Relaxed point defects in NaScTiO4 (Pnma)

Each is one defect in a periodic cell, named by the atoms that it adds and removes. Nearby atoms may have rearranged, and its site needn't be the most stable one. Unless it was free, the lattice is the bulk crystal's, which may come from another functional.

O in place of one Na atom (Na15O65Sc16Ti16, charge -2, atomic moments summing to 0.9 μB), loosely relaxed in r2SCAN+rVV10:
112
Lattice="-9.4059 -6.0757 0 9.4059 -6.0757 0 0 -6.0757 10.7902" pbc="T T T"
O -3.612 -8.355 0.233
O 5.795 -8.352 0.233
O -3.594 -5.317 0.234
O 5.806 -5.317 0.257
O -0.729 -11.396 0.641
O -0.687 -5.319 0.729
O -0.678 -2.317 0.75
O -0.675 -8.311 0.751
Sc -5.505 -8.359 1.069
Sc 3.901 -8.35 1.069
Sc -5.51 -5.315 1.053
Sc 3.902 -5.315 1.085
Ti 0.541 -9.858 1.201
Ti -8.88 -6.814 1.195
Ti 0.552 -6.812 1.283
Ti 0.564 -3.785 1.285
O 1.753 -11.391 1.612
Na -2.418 -9.865 1.555
Na 6.979 -6.853 1.567
Na -2.431 -6.838 1.602
Na -2.421 -3.808 1.595
O 1.769 -8.37 1.661
O 1.783 -5.315 1.696
O 1.768 -2.263 1.66
O 4.383 -9.878 2.45
O -5.023 -6.83 2.446
O -5.022 -9.867 2.471
O 4.382 -6.841 2.47
O -0.349 -12.895 2.874
O -0.347 -9.889 2.87
O -0.327 -6.807 2.929
O -0.325 -3.824 2.926
O -2.943 -11.39 3.718
Na 2.259 -9.873 3.74
O 6.458 -8.363 3.72
O -2.945 -8.345 3.718
Na -7.156 -6.846 3.73
O -2.957 -5.314 3.712
Na 2.271 -6.821 3.78
Na 2.28 -3.816 3.782
Ti 5.223 -9.872 4.12
Ti -4.133 -9.847 4.124
Ti -4.194 -6.799 4.122
Ti 5.263 -6.826 4.127
Sc -0.814 -11.389 4.267
Sc -0.801 -8.362 4.271
Sc 8.605 -8.349 4.271
Sc -0.877 -5.314 4.372
O 3.979 -11.396 4.603
O -5.408 -8.35 4.639
O 3.996 -8.357 4.639
O 3.999 -5.32 4.653
O 1.099 -11.395 5.092
O -8.295 -8.358 5.102
O 1.11 -8.353 5.103
O 1.093 -5.317 5.144
O -1.111 -12.909 5.625
O -1.113 -9.874 5.627
O 8.317 -9.83 5.626
O -1.088 -6.879 5.624
O -3.993 -12.912 6.087
O -3.994 -9.872 6.084
O 5.377 -9.893 6.106
O -4.027 -6.816 6.11
Sc 0.812 -12.911 6.457
Sc -8.619 -9.874 6.482
Sc 0.81 -9.876 6.457
Sc 0.787 -6.836 6.482
Ti -5.233 -11.398 6.624
Ti -5.282 -8.352 6.614
Ti 4.122 -8.368 6.615
Ti 4.228 -11.399 6.651
O 2.916 -12.969 6.945
O 2.913 -9.817 6.947
Na -2.254 -11.392 7.003
O -6.459 -9.884 7.016
Na -2.273 -8.144 7.05
O 2.947 -6.827 7.016
Na -2.274 -14.647 7.052
O 0.386 -8.376 7.85
O 0.386 -14.411 7.85
O 0.365 -11.393 7.859
O 0.367 -5.316 7.893
O -4.347 -11.392 8.279
O 5.001 -8.368 8.287
O -4.405 -8.342 8.288
O 4.574 -11.393 8.415
O 7.036 -11.38 8.447
Na 2.505 -14.415 9.126
Na 2.503 -8.361 9.127
O -1.718 -12.849 9.153
Na -7.052 -11.392 9.188
Na 2.424 -11.388 9.187
O -1.721 -9.932 9.152
O -1.768 -15.62 9.287
O -1.767 -7.161 9.278
Ti 8.667 -11.392 9.404
Ti -0.417 -14.374 9.55
Ti -0.536 -11.389 9.529
Ti -0.42 -8.408 9.55
Sc 5.544 -12.874 9.636
Sc 5.543 -9.911 9.636
Sc -3.864 -12.924 9.663
Sc -3.866 -9.86 9.664
O 0.711 -6.869 10.047
O 0.712 -15.916 10.051
O 0.775 -12.881 10.091
O 0.774 -9.902 10.094
O -5.798 -12.907 10.497
O 3.599 -12.917 10.545
O -5.8 -9.877 10.496
O 3.599 -9.867 10.544

O in place of one Na atom (Na15O65Sc16Ti16, charge -4, atomic moments summing to 0.9 μB), loosely relaxed in r2SCAN+rVV10:
112
Lattice="-9.4059 -6.0757 0 9.4059 -6.0757 0 0 -6.0757 10.7902" pbc="T T T"
O -3.605 -8.358 0.218
O 5.8 -8.35 0.215
O -3.577 -5.315 0.225
O 5.821 -5.317 0.246
O -0.693 -11.395 0.572
O -0.663 -8.299 0.789
O -0.691 -5.318 0.754
O -0.664 -2.329 0.789
Sc -5.489 -5.315 1.041
Sc -5.486 -8.362 1.058
Sc 3.92 -8.345 1.055
Sc 3.925 -5.316 1.071
Ti 0.555 -9.867 1.181
Ti -8.865 -6.81 1.172
Ti 0.57 -6.823 1.297
Ti 0.581 -3.782 1.3
Na -2.408 -9.858 1.526
Na 6.989 -6.866 1.531
O 1.766 -11.389 1.605
Na -2.427 -6.836 1.617
Na -2.424 -3.803 1.614
O 1.782 -8.361 1.686
O 1.796 -5.316 1.712
O 1.783 -2.272 1.686
O 4.379 -9.879 2.42
O -5.026 -6.828 2.421
O -5.016 -9.872 2.461
O 4.389 -6.835 2.459
O -0.337 -12.885 2.87
O -0.339 -9.897 2.869
O -0.298 -3.827 2.95
O -0.299 -6.805 2.951
O -2.943 -11.389 3.725
Na 2.267 -9.855 3.749
O -2.923 -8.393 3.698
O 6.486 -8.31 3.693
Na -7.148 -6.852 3.736
O -2.891 -5.323 3.656
Na 2.284 -6.811 3.793
Na 2.289 -3.822 3.791
Ti 5.209 -9.948 4.114
Ti -4.126 -9.833 4.116
Ti 5.274 -6.874 4.118
Ti -4.203 -6.744 4.115
Sc -0.83 -11.392 4.258
Sc -0.818 -8.366 4.263
Sc 8.59 -8.34 4.26
Sc -0.886 -5.316 4.369
O 3.895 -11.397 4.622
O -5.43 -8.384 4.64
O 3.973 -8.318 4.64
O 3.988 -5.315 4.667
O 1.083 -11.391 5.095
O -8.308 -8.362 5.107
O 1.096 -8.347 5.109
O 1.092 -5.317 5.168
O -1.117 -12.91 5.629
O -1.119 -9.875 5.629
O 8.311 -9.825 5.621
O -1.095 -6.883 5.623
O -3.984 -12.914 6.092
O -3.984 -9.87 6.091
O 5.362 -9.899 6.114
O -4.042 -6.807 6.115
Sc 0.803 -12.906 6.46
Sc -8.63 -9.868 6.489
Sc 0.801 -9.878 6.462
Sc 0.775 -6.84 6.491
Ti -5.229 -11.395 6.605
Ti 4.201 -11.396 6.648
Ti -5.277 -8.355 6.577
Ti 4.128 -8.359 6.581
O 2.895 -13 6.929
O 2.894 -9.783 6.93
Na -2.25 -11.398 7.012
O -6.469 -9.89 7.027
O 2.936 -6.817 7.028
Na 7.137 -8.605 7.077
Na -2.269 -8.109 7.075
O 0.375 -14.403 7.841
O 0.374 -8.381 7.842
O 0.369 -11.392 7.868
O 0.24 -5.315 7.899
O -4.319 -11.393 8.267
O 5.017 -8.363 8.274
O -4.387 -8.344 8.272
O 4.43 -11.39 8.423
O 6.783 -11.39 8.441
Na 2.544 -14.398 9.103
Na 2.544 -8.377 9.105
O -1.709 -12.842 9.155
Na -7.121 -11.389 9.217
Na 2.379 -11.387 9.235
O -1.708 -9.941 9.156
Ti 8.402 -11.391 9.292
O -1.724 -15.585 9.41
O -1.722 -7.195 9.409
Ti -0.362 -14.379 9.58
Sc 5.565 -12.847 9.559
Ti -0.546 -11.392 9.556
Sc -3.851 -9.854 9.65
Sc 5.564 -9.936 9.562
Ti -0.363 -8.404 9.58
Sc -3.85 -12.929 9.653
O 0.826 -15.8 10.082
O 0.793 -12.855 10.117
O 0.791 -9.927 10.119
O 0.83 -6.986 10.079
O -5.778 -12.906 10.482
O 3.606 -12.913 10.539
O -5.78 -9.877 10.48
O 3.607 -9.869 10.54

O in place of one Sc atom (Na16O65Sc15Ti16, charge +1), loosely relaxed in r2SCAN+rVV10:
112
Lattice="-9.4059 -6.0757 0 9.4059 -6.0757 0 0 -6.0757 10.7902" pbc="T T T"
O 5.76 -8.438 0.234
O -3.646 -8.274 0.235
O -3.737 -5.319 0.305
O 5.766 -5.319 0.281
O -5.244 -5.318 0.504
O -0.75 -11.395 0.682
O -0.728 -8.329 0.699
O -0.765 -5.32 0.701
O -0.729 -2.307 0.699
Sc 3.85 -5.317 1.133
Sc 3.912 -8.407 1.215
Sc -5.493 -8.305 1.215
Ti 0.515 -6.844 1.247
Ti 0.52 -3.774 1.249
Ti 0.546 -9.905 1.263
Ti -8.864 -6.792 1.262
Na -2.444 -9.875 1.617
O 1.761 -8.383 1.616
Na 6.959 -6.848 1.62
O 1.724 -5.318 1.629
O 1.76 -2.252 1.617
O 1.633 -11.392 1.704
Na -2.471 -6.867 1.676
Na -2.47 -3.777 1.675
O -5.042 -9.857 2.495
O 4.362 -6.853 2.494
O 4.465 -9.805 2.553
O -4.936 -6.905 2.551
O -0.384 -12.926 2.89
O -0.385 -9.859 2.887
O -0.326 -6.837 2.907
O -0.325 -3.798 2.905
Na 2.316 -9.929 3.72
Na -7.084 -6.777 3.721
O -2.959 -11.393 3.761
O -2.931 -8.388 3.795
O 6.476 -8.322 3.796
Na 2.273 -6.836 3.79
O -2.914 -5.317 3.763
Na 2.274 -3.794 3.793
Ti 5.266 -9.892 4.138
Ti -4.142 -6.812 4.139
Ti -4.131 -9.864 4.181
Ti 5.273 -6.842 4.18
Sc -0.8 -11.39 4.274
Sc -0.8 -8.36 4.291
Sc 8.607 -8.354 4.292
Sc -0.796 -5.315 4.298
O 4.025 -11.393 4.704
O -5.422 -8.373 4.709
O 3.984 -8.338 4.709
O 3.992 -5.318 4.704
O 1.116 -11.393 5.105
O -8.286 -8.357 5.128
O 1.12 -8.351 5.128
O 1.113 -5.318 5.144
O -1.094 -12.906 5.637
O -1.093 -9.879 5.64
O 8.301 -9.876 5.647
O -1.103 -6.834 5.645
O -3.99 -12.914 6.142
O -3.991 -9.872 6.143
O 5.395 -9.863 6.185
O -4.009 -6.85 6.185
Sc 0.815 -12.911 6.461
Sc -8.607 -9.872 6.488
Sc 0.815 -9.876 6.461
Sc 0.8 -6.839 6.489
Ti -5.264 -11.399 6.641
Ti 4.125 -8.383 6.615
Ti -5.281 -8.338 6.614
Ti 4.176 -11.4 6.667
Na -2.267 -14.451 6.962
Na -2.24 -11.392 6.969
Na 7.136 -11.395 7.002
Na -2.266 -8.337 6.964
O 2.933 -12.917 7.068
O -6.466 -9.889 7.08
O 2.933 -9.872 7.069
O 2.94 -6.823 7.081
O 0.328 -14.422 7.87
O 0.359 -11.393 7.852
O 0.329 -8.365 7.87
O 0.285 -5.317 7.873
O -4.331 -11.394 8.326
O 4.985 -11.393 8.368
O -4.437 -8.364 8.357
O 4.973 -8.349 8.355
Na 2.401 -14.325 9.101
O -1.751 -12.895 9.115
Na -7.075 -11.391 9.084
O -1.75 -9.89 9.115
Na 2.403 -8.454 9.103
O -1.78 -15.94 9.155
Na 2.469 -11.388 9.181
O -1.78 -6.846 9.155
Ti -0.519 -14.465 9.541
Sc -3.747 -12.977 9.522
Ti -0.464 -11.396 9.515
Ti 8.809 -11.396 9.53
Sc -3.747 -9.812 9.522
Ti -0.519 -8.326 9.54
Sc 5.461 -12.914 9.732
Sc 5.462 -9.873 9.733
O 0.713 -12.898 10.05
O 0.723 -15.939 10.057
O 0.713 -9.888 10.051
O 0.722 -6.847 10.056
O 3.575 -12.977 10.59
O -5.73 -12.572 10.575
O -5.729 -10.216 10.576
O 3.575 -9.81 10.589

O in place of one Sc atom (Na16O65Sc15Ti16, charge -1), loosely relaxed in r2SCAN+rVV10:
112
Lattice="-9.4059 -6.0757 0 9.4059 -6.0757 0 0 -6.0757 10.7902" pbc="T T T"
O 5.768 -8.434 0.241
O -3.639 -8.277 0.239
O 5.765 -5.319 0.261
O -5.412 -5.335 0.46
O -0.771 -11.394 0.711
O -0.727 -8.342 0.721
O -0.729 -2.293 0.724
O -0.639 -5.317 0.84
Sc 3.872 -5.32 1.121
Sc 3.905 -8.462 1.17
Sc -5.503 -8.254 1.17
Ti 0.533 -9.914 1.276
Ti -8.876 -6.785 1.277
Ti 0.561 -6.846 1.258
Ti 0.556 -3.776 1.258
Na -2.45 -9.862 1.61
O 1.774 -8.399 1.633
Na 6.954 -6.858 1.617
Na -2.46 -6.817 1.631
Na -2.463 -3.832 1.628
O 1.772 -2.237 1.632
O 1.791 -5.319 1.663
O 1.597 -11.391 1.765
O -5.032 -9.835 2.466
O 4.485 -9.82 2.54
O -4.913 -6.892 2.533
O 4.375 -6.878 2.467
O -0.394 -12.926 2.921
O -0.395 -9.859 2.917
O -0.292 -6.851 2.934
O -0.292 -3.784 2.934
O -2.96 -11.392 3.75
Na 2.299 -9.932 3.773
O -2.929 -8.382 3.794
O 6.476 -8.328 3.794
Na 2.269 -6.853 3.789
Na -7.111 -6.784 3.77
O -2.901 -5.315 3.762
Na 2.268 -3.782 3.787
Ti 5.268 -9.885 4.135
Ti -4.144 -6.812 4.13
Ti -4.148 -9.855 4.157
Ti 5.256 -6.841 4.16
Sc -0.805 -11.389 4.294
Sc -0.798 -8.362 4.31
Sc 8.606 -8.35 4.312
Sc -0.784 -5.316 4.302
O 4.016 -11.397 4.701
O -5.426 -8.359 4.692
O 3.982 -8.35 4.696
O 3.989 -5.319 4.664
O 1.124 -5.318 5.141
O 1.091 -11.394 5.175
O 1.104 -8.375 5.163
O -8.304 -8.336 5.162
O -1.122 -12.911 5.654
O -1.122 -9.873 5.656
O 8.301 -9.881 5.662
O -1.103 -6.83 5.661
O -4.003 -12.919 6.116
O -4.005 -9.865 6.115
O 5.389 -9.867 6.178
O -4.018 -6.849 6.179
Sc -8.595 -9.87 6.494
Sc 0.813 -6.84 6.494
Sc 0.75 -12.894 6.555
Ti -5.269 -11.399 6.63
Sc 0.751 -9.893 6.555
Ti 4.135 -8.387 6.633
Ti -5.271 -8.337 6.63
Ti 4.144 -11.4 6.678
Na -2.289 -14.446 7
Na -2.26 -11.391 6.964
Na 7.13 -11.396 7.016
Na -2.289 -8.342 7.002
O 2.919 -12.909 7.076
O -6.469 -9.891 7.054
O 2.92 -9.88 7.077
O 2.939 -6.823 7.057
O 0.423 -14.467 7.91
O 0.168 -11.394 7.913
O 0.427 -8.318 7.911
O 0.297 -5.317 7.876
O -4.356 -11.392 8.268
O -4.436 -8.373 8.34
O 4.98 -8.338 8.338
O 5.002 -11.395 8.351
O -1.746 -13.091 8.932
O -1.743 -9.694 8.93
Na 2.432 -14.405 9.134
Na -7.078 -11.382 9.104
Na 2.437 -8.356 9.146
O -1.779 -15.967 9.161
O -1.779 -6.818 9.16
Na 2.276 -11.382 9.251
Ti -0.519 -14.446 9.543
Ti 8.815 -11.394 9.542
Ti -0.517 -8.341 9.542
Sc -3.757 -12.899 9.59
Sc -3.751 -9.883 9.585
Sc 5.463 -12.928 9.712
Ti -0.839 -11.395 9.658
Sc 5.464 -9.86 9.711
O 0.719 -15.966 10.094
O 0.612 -12.876 10.083
O 0.61 -9.909 10.082
O 0.716 -6.818 10.094
O -5.75 -12.631 10.466
O -2.738 -11.392 10.493
O -5.732 -10.176 10.483
O 3.565 -12.983 10.575
O 3.566 -9.805 10.575

O in place of one Sc atom (Na16O65Sc15Ti16, charge -3), loosely relaxed in r2SCAN+rVV10:
112
Lattice="-9.4059 -6.0757 0 9.4059 -6.0757 0 0 -6.0757 10.7902" pbc="T T T"
O 5.813 -8.387 0.239
O -5.362 -4.406 0.217
O -3.578 -8.348 0.255
O 5.801 -5.333 0.274
O -0.779 -11.418 0.742
O -0.735 -8.36 0.741
O -0.745 -2.308 0.747
O -0.67 -5.337 0.864
Sc 3.89 -8.55 1.056
Sc -5.536 -8.217 1.054
Sc 3.89 -5.338 1.123
Ti 0.517 -9.931 1.284
Ti 0.563 -6.865 1.267
Ti -8.883 -6.815 1.291
Ti 0.548 -3.795 1.274
Na -2.462 -9.881 1.63
O 1.76 -8.411 1.638
Na 6.937 -6.88 1.64
Na -2.468 -6.85 1.616
Na -2.51 -3.86 1.618
O 1.612 -11.413 1.733
O 1.779 -5.336 1.681
O 1.744 -2.275 1.677
O -5.014 -9.863 2.476
O -4.904 -6.876 2.49
O 4.384 -6.907 2.464
O 4.476 -9.762 2.608
O -0.38 -12.934 2.948
O -0.385 -9.878 2.942
O -0.277 -6.867 2.957
O -0.305 -3.8 2.955
O -2.948 -11.402 3.748
O -2.883 -5.322 3.746
Na 2.326 -9.926 3.775
O -2.914 -8.384 3.773
O 6.496 -8.326 3.812
Na 2.268 -6.875 3.786
Na -7.11 -6.798 3.774
Na 2.282 -3.781 3.795
Ti -4.156 -9.856 4.119
Ti 5.291 -9.882 4.145
Ti -4.161 -6.809 4.088
Ti 5.224 -6.843 4.141
Sc -0.825 -11.403 4.312
Sc -0.804 -8.374 4.324
Sc 8.601 -8.367 4.328
Sc -0.785 -5.329 4.318
O 4.009 -11.404 4.687
O -5.403 -8.353 4.668
O 3.991 -8.343 4.716
O 3.982 -5.331 4.655
O 1.091 -11.404 5.178
O 1.102 -8.389 5.176
O -8.306 -8.346 5.174
O 1.13 -5.331 5.159
O -1.12 -12.922 5.672
O -1.12 -9.885 5.673
O 8.312 -9.896 5.684
O -1.091 -6.843 5.679
O -3.999 -12.912 6.123
O -3.995 -9.884 6.103
O -3.999 -6.83 6.137
O 5.403 -9.885 6.166
Sc -8.568 -9.881 6.523
Sc 0.834 -6.854 6.521
Sc 0.756 -12.898 6.562
Ti -5.295 -11.405 6.643
Sc 0.763 -9.913 6.57
Ti -5.188 -8.36 6.63
Ti 4.18 -8.388 6.648
Ti 4.159 -11.417 6.67
Na -2.278 -14.446 7.026
Na -2.287 -11.411 6.988
Na 7.132 -11.409 7.036
O -6.451 -9.862 6.987
Na -2.254 -8.357 7.026
O 2.945 -6.858 7.035
O 2.934 -12.911 7.077
O 2.927 -9.891 7.085
O 0.389 -14.473 7.916
O 0.169 -11.408 7.919
O 0.401 -8.34 7.921
O 0.32 -5.333 7.891
O -4.403 -11.39 8.27
O 5.041 -11.401 8.327
O 5.086 -8.387 8.293
O -4.27 -8.326 8.251
O -1.756 -13.105 8.963
O -1.761 -9.726 8.97
Na 2.337 -14.159 9.06
Na 2.424 -8.406 9.125
O -1.764 -15.994 9.151
O -1.758 -6.832 9.154
Na 2.263 -11.339 9.281
Ti -0.571 -14.458 9.558
Na -6.95 -11.427 9.574
Ti 8.851 -11.414 9.552
Sc -3.847 -9.891 9.63
Ti -0.547 -8.369 9.563
Sc -3.947 -12.921 9.654
Sc 5.477 -12.925 9.71
Ti -0.905 -11.427 9.69
Sc 5.48 -9.878 9.725
O -5.883 -9.534 9.998
O 0.692 -15.995 10.122
O 0.594 -12.884 10.104
O 0.595 -9.924 10.112
O 0.697 -6.84 10.119
O -5.777 -13.095 10.342
O -2.777 -11.43 10.502
O 3.583 -12.909 10.551
O 3.582 -9.894 10.559

O in place of one Sc atom (Na16O65Sc15Ti16, charge -2, atomic moments summing to 0.9 μB), loosely relaxed in r2SCAN+rVV10:
112
Lattice="-9.4059 -6.0757 0 9.4059 -6.0757 0 0 -6.0757 10.7902" pbc="T T T"
O -3.589 -8.328 0.248
O -5.301 -4.74 0.183
O 5.771 -8.434 0.263
O 5.788 -5.331 0.271
O -0.769 -11.406 0.732
O -0.727 -8.352 0.737
O -0.74 -2.307 0.742
O -0.653 -5.329 0.861
Sc -5.52 -8.206 1.076
Sc 3.884 -5.303 1.12
Sc 3.894 -8.429 1.174
Ti 0.53 -9.92 1.279
Ti 0.56 -6.85 1.268
Ti -8.869 -6.8 1.285
Ti 0.547 -3.782 1.27
Na -2.451 -9.879 1.624
Na 6.956 -6.87 1.636
Na -2.453 -6.846 1.619
Na -2.483 -3.856 1.638
O 1.77 -8.4 1.656
O 1.787 -5.326 1.671
O 1.758 -2.259 1.662
O 1.614 -11.4 1.752
O -5.022 -9.84 2.468
O -4.903 -6.871 2.494
O 4.37 -6.866 2.476
O 4.46 -9.783 2.566
O -0.383 -12.931 2.934
O -0.388 -9.869 2.933
O -0.285 -6.858 2.951
O -0.298 -3.795 2.953
O -2.955 -11.396 3.753
Na 2.302 -9.933 3.78
O -2.922 -8.377 3.779
O 6.483 -8.324 3.8
Na 2.266 -6.857 3.802
Na -7.111 -6.792 3.772
O -2.899 -5.306 3.755
Na 2.266 -3.777 3.787
Ti 5.268 -9.875 4.14
Ti -4.161 -9.84 4.126
Ti -4.158 -6.804 4.097
Ti 5.252 -6.83 4.168
Sc -0.814 -11.399 4.303
Sc -0.803 -8.366 4.319
Sc 8.604 -8.354 4.322
Sc -0.788 -5.326 4.316
O 4.009 -11.4 4.692
O -5.415 -8.35 4.675
O 3.987 -8.343 4.707
O 3.983 -5.318 4.662
O 1.089 -11.401 5.181
O 1.099 -8.384 5.174
O -8.307 -8.343 5.173
O 1.123 -5.324 5.157
O -1.12 -12.917 5.667
O -1.121 -9.879 5.666
O 8.309 -9.888 5.678
O -1.099 -6.837 5.678
O -3.997 -12.906 6.116
O -4.002 -9.867 6.108
O 5.396 -9.879 6.162
O -4.009 -6.838 6.155
Sc -8.581 -9.877 6.517
Sc 0.822 -6.851 6.512
Sc 0.753 -12.899 6.563
Ti -5.289 -11.41 6.632
Sc 0.757 -9.906 6.565
Ti -5.216 -8.366 6.635
Ti 4.158 -8.406 6.643
Ti 4.151 -11.433 6.678
Na -2.283 -14.44 7.017
Na -2.272 -11.399 6.983
Na 7.127 -11.397 7.032
O -6.459 -9.875 7.032
Na -2.271 -8.347 7.025
O 2.942 -6.839 7.049
O 2.927 -12.912 7.08
O 2.927 -9.885 7.082
O 0.411 -14.471 7.92
O 0.161 -11.401 7.917
O 0.406 -8.333 7.919
O 0.331 -5.331 7.896
O -4.388 -11.383 8.268
O 5.025 -11.409 8.341
O -4.347 -8.351 8.3
O 5.06 -8.375 8.296
O -1.749 -13.108 8.946
O -1.763 -9.711 8.959
Na 2.392 -14.298 9.099
Na 2.427 -8.402 9.128
O -1.767 -15.988 9.152
O -1.772 -6.829 9.165
Na -7.012 -11.469 9.258
Na 2.269 -11.371 9.264
Ti -0.553 -14.451 9.554
Sc -3.888 -12.916 9.63
Ti 8.838 -11.407 9.556
Sc -3.805 -9.904 9.623
Ti -0.535 -8.367 9.559
Sc 5.476 -12.933 9.723
Ti -0.871 -11.423 9.678
Sc 5.483 -9.872 9.718
O 0.704 -15.984 10.111
O 0.604 -12.88 10.096
O 0.602 -9.922 10.099
O 0.699 -6.837 10.111
O -5.886 -9.747 10.233
O -5.779 -12.99 10.34
O -2.735 -11.432 10.485
O 3.573 -12.948 10.573
O 3.576 -9.855 10.554

O in place of one Ti atom (Na16O65Sc16Ti15, charge -2), loosely relaxed in r2SCAN+rVV10:
112
Lattice="-9.4059 -6.0757 0 9.4059 -6.0757 0 0 -6.0757 10.7902" pbc="T T T"
O 5.809 -5.324 0.24
O -3.588 -8.379 0.254
O 5.83 -8.391 0.294
O -3.594 -5.337 0.279
O -0.707 -11.4 0.732
O -0.724 -8.367 0.739
O -0.7 -5.326 0.72
O -0.699 -2.277 0.731
Sc -5.517 -8.37 1.09
Sc 3.897 -8.361 1.131
Sc -5.508 -5.306 1.113
Sc 3.874 -5.317 1.075
Ti -8.861 -6.824 1.245
Ti 0.531 -9.865 1.255
Ti 0.526 -6.833 1.253
Ti 0.537 -3.793 1.255
O 1.751 -8.354 1.636
O 1.757 -11.396 1.655
Na -2.458 -9.902 1.654
Na -2.482 -6.875 1.681
Na 6.97 -6.855 1.667
O 1.747 -5.323 1.659
Na -2.476 -3.818 1.667
O 1.759 -2.289 1.652
O 4.372 -9.851 2.446
O -5.056 -9.857 2.489
O -5.008 -6.864 2.451
O 4.351 -6.806 2.458
O -0.309 -12.901 2.917
O -0.322 -9.871 2.922
O -0.338 -6.843 2.91
O -0.352 -3.802 2.899
O -2.943 -11.36 3.729
O 6.459 -8.292 3.667
Na 2.284 -9.867 3.787
O -2.936 -8.366 3.768
Na -7.194 -6.844 3.767
Na 2.276 -6.831 3.778
O -2.938 -5.301 3.779
Na 2.304 -3.807 3.784
Ti 5.238 -6.793 4.145
Ti -4.131 -9.781 4.181
Ti 5.234 -9.824 4.219
Ti -4.315 -6.666 4.168
Sc -0.816 -11.382 4.312
Sc -0.842 -8.351 4.315
Sc 8.563 -8.348 4.285
Sc -0.817 -5.323 4.294
O 4.012 -11.355 4.551
O 3.953 -8.318 4.649
O 3.978 -5.31 4.661
O -5.406 -8.272 4.75
O -8.323 -8.37 5.103
O 1.084 -8.343 5.121
O 1.094 -5.321 5.125
O 1.116 -11.403 5.152
O -1.117 -12.904 5.636
O 8.317 -9.868 5.623
O -1.1 -9.872 5.664
O -1.122 -6.827 5.661
O 5.57 -9.595 6.018
O -3.961 -12.859 6.08
O -3.993 -9.879 6.104
O -4.005 -6.786 6.316
Sc 0.812 -12.931 6.495
Sc -8.586 -9.872 6.48
Sc 0.869 -9.865 6.496
Sc 0.833 -6.838 6.487
Ti -5.22 -11.467 6.616
Ti 4.152 -8.48 6.648
Ti -5.393 -8.399 6.755
Na 7.064 -11.266 6.889
Na -2.258 -14.344 7.009
O 4.684 -11.741 6.969
Na -2.275 -11.361 7.023
Na -2.288 -8.358 7.04
O 2.946 -6.782 7.038
O -6.484 -9.992 7.054
O 2.832 -9.591 7.168
O 2.686 -13.374 7.254
O 0.162 -14.465 7.843
O 0.365 -11.396 7.871
O 0.265 -8.34 7.864
O 0.305 -5.318 7.868
O 5.255 -11.502 8.277
O -4.337 -11.402 8.321
O 5.082 -8.352 8.325
O -4.368 -8.389 8.357
Na 2.712 -11.447 8.774
Na -6.933 -11.395 9.126
O -1.744 -9.888 9.148
Na 2.436 -8.362 9.144
O -1.77 -15.974 9.182
O -1.755 -12.898 9.158
O -1.745 -6.862 9.193
Na 2.382 -14.44 9.269
Ti -0.594 -14.448 9.531
Ti -0.475 -11.415 9.534
Ti 8.872 -11.418 9.53
Ti -0.551 -8.387 9.532
Sc -3.902 -12.914 9.684
Sc -3.893 -9.91 9.698
Sc 5.523 -9.854 9.691
Sc 5.549 -12.985 9.757
O 0.698 -15.953 10.068
O 0.7 -12.939 10.063
O 0.713 -9.874 10.072
O 0.723 -6.83 10.067
O -5.808 -12.918 10.534
O 3.617 -12.918 10.519
O -5.807 -9.884 10.536
O 3.607 -9.882 10.493
